Relaxed crystal structures

Nb3RuAs8 (Cm), relaxed in r2SCAN:
{"group": "Cm", "cell": {"a": 9.225, "b": 3.439, "c": 15.548, "beta": 119.76}, "sites": [["Ru", "2a", 0.155, 0, 0.098], ["Nb", "2a", 0.1557, 0, 0.5882], ["Nb", "2a", 0.836, 0, 0.3884], ["Nb", "2a", 0.8517, 0, 0.8967], ["As", "2a", 0.4052, 0, 0.0441], ["As", "2a", 0.4022, 0, 0.5414], ["As", "2a", 0.5903, 0, 0.4358], ["As", "2a", 0.5984, 0, 0.9414], ["As", "2a", 0.1315, 0, 0.2521], ["As", "2a", 0.1454, 0, 0.7569], ["As", "2a", 0.8357, 0, 0.2164], ["As", "2a", 0.8615, 0, 0.7274]]}

V14RuAs (Pm-3m), relaxed in r2SCAN:
{"group": "Pm-3m", "cell": {"a": 5.96}, "sites": [["As", "1a", 0, 0, 0], ["Ru", "1b", 0.5, 0.5, 0.5], ["V", "3c", 0, 0.5, 0.5], ["V", "3d", 0.5, 0, 0], ["V", "8g", 0.2529, 0.2529, 0.2529]]}

RuRh3As12 (R-3), relaxed in r2SCAN:
{"group": "R-3", "cell": {"a": 12.021, "c": 7.353}, "sites": [["Ru", "3b", 0, 0, 0.5], ["Rh", "9d", 0.5, 0, 0.5], ["As", "18f", 0.1639, 0.1833, 0.3311], ["As", "18f", 0.0684, 0.2826, 0.1367]]}

Ru3IrAs12 (R-3), relaxed in r2SCAN:
{"group": "R-3", "cell": {"a": 12.029, "c": 7.377}, "sites": [["Ir", "3b", 0, 0, 0.5], ["Ru", "9d", 0.5, 0, 0.5], ["As", "18f", 0.1658, 0.1846, 0.3285], ["As", "18f", 0.0676, 0.2819, 0.1355]]}

SrRu4As12 (Im-3), relaxed in r2SCAN:
{"group": "Im-3", "cell": {"a": 8.554}, "sites": [["Sr", "2a", 0, 0, 0], ["Ru", "8c", 0.25, 0.25, 0.25], ["As", "24g", 0, 0.1501, 0.3522]]}
